Relaxed crystal structures

Sb2SiTe4 (R-3m), relaxed in vdW-DF3-opt2:
{"group": "R-3m", "cell": {"a": 4.243, "c": 40.651}, "sites": [["Sb", "6c", 0, 0, 0.423], ["Si", "3a", 0, 0, 0], ["Te", "6c", 0, 0, 0.1327], ["Te", "6c", 0, 0, 0.2941]]}

CaSb2Te4 (R-3m), relaxed in vdW-DF3-opt2:
{"group": "R-3m", "cell": {"a": 4.354, "c": 41.675}, "sites": [["Ca", "3a", 0, 0, 0], ["Sb", "6c", 0, 0, 0.4267], ["Te", "6c", 0, 0, 0.1334], ["Te", "6c", 0, 0, 0.2882]]}

PbSb2Te4 (R-3m), relaxed in vdW-DF3-opt2:
{"group": "R-3m", "cell": {"a": 4.39, "c": 41.599}, "sites": [["Pb", "3a", 0, 0, 0], ["Sb", "6c", 0, 0, 0.4282], ["Te", "6c", 0, 0, 0.1348], ["Te", "6c", 0, 0, 0.2854]]}

Bi2MgTe4 (R-3m), relaxed in vdW-DF3-opt2:
{"group": "R-3m", "cell": {"a": 4.366, "c": 41.098}, "sites": [["Bi", "6c", 0, 0, 0.4238], ["Mg", "3a", 0, 0, 0], ["Te", "6c", 0, 0, 0.1327], ["Te", "6c", 0, 0, 0.2942]]}

SnSb2Te4 (R-3m), relaxed in vdW-DF3-opt2:
{"group": "R-3m", "cell": {"a": 4.364, "c": 41.259}, "sites": [["Sn", "3a", 0, 0, 0], ["Sb", "6c", 0, 0, 0.4272], ["Te", "6c", 0, 0, 0.1345], ["Te", "6c", 0, 0, 0.2874]]}

SiAs2Te4 (R-3m), relaxed in vdW-DF3-opt2:
{"group": "R-3m", "cell": {"a": 4.087, "c": 38.832}, "sites": [["Si", "3a", 0, 0, 0], ["As", "6c", 0, 0, 0.4244], ["Te", "6c", 0, 0, 0.1322], ["Te", "6c", 0, 0, 0.2909]]}

Bi2SnTe4 (R-3m), relaxed in vdW-DF3-opt2:
{"group": "R-3m", "cell": {"a": 4.441, "c": 41.492}, "sites": [["Bi", "6c", 0, 0, 0.4273], ["Sn", "3a", 0, 0, 0], ["Te", "6c", 0, 0, 0.1354], ["Te", "6c", 0, 0, 0.2886]]}

PbBi2Te4 (R-3m), relaxed in vdW-DF3-opt2:
{"group": "R-3m", "cell": {"a": 4.466, "c": 41.823}, "sites": [["Pb", "3a", 0, 0, 0], ["Bi", "6c", 0, 0, 0.4282], ["Te", "6c", 0, 0, 0.1355], ["Te", "6c", 0, 0, 0.2867]]}

CaBi2Te4 (R-3m), relaxed in vdW-DF3-opt2:
{"group": "R-3m", "cell": {"a": 4.433, "c": 42}, "sites": [["Ca", "3a", 0, 0, 0], ["Bi", "6c", 0, 0, 0.4263], ["Te", "6c", 0, 0, 0.1336], ["Te", "6c", 0, 0, 0.2896]]}

SrBi2Te4 (R-3m), relaxed in vdW-DF3-opt2:
{"group": "R-3m", "cell": {"a": 4.494, "c": 42.482}, "sites": [["Sr", "3a", 0, 0, 0], ["Bi", "6c", 0, 0, 0.4285], ["Te", "6c", 0, 0, 0.1346], ["Te", "6c", 0, 0, 0.286]]}

MgSb2Te4 (R-3m), relaxed in vdW-DF3-opt2:
{"group": "R-3m", "cell": {"a": 4.304, "c": 40.545}, "sites": [["Mg", "3a", 0, 0, 0], ["Sb", "6c", 0, 0, 0.4239], ["Te", "6c", 0, 0, 0.1323], ["Te", "6c", 0, 0, 0.293]]}
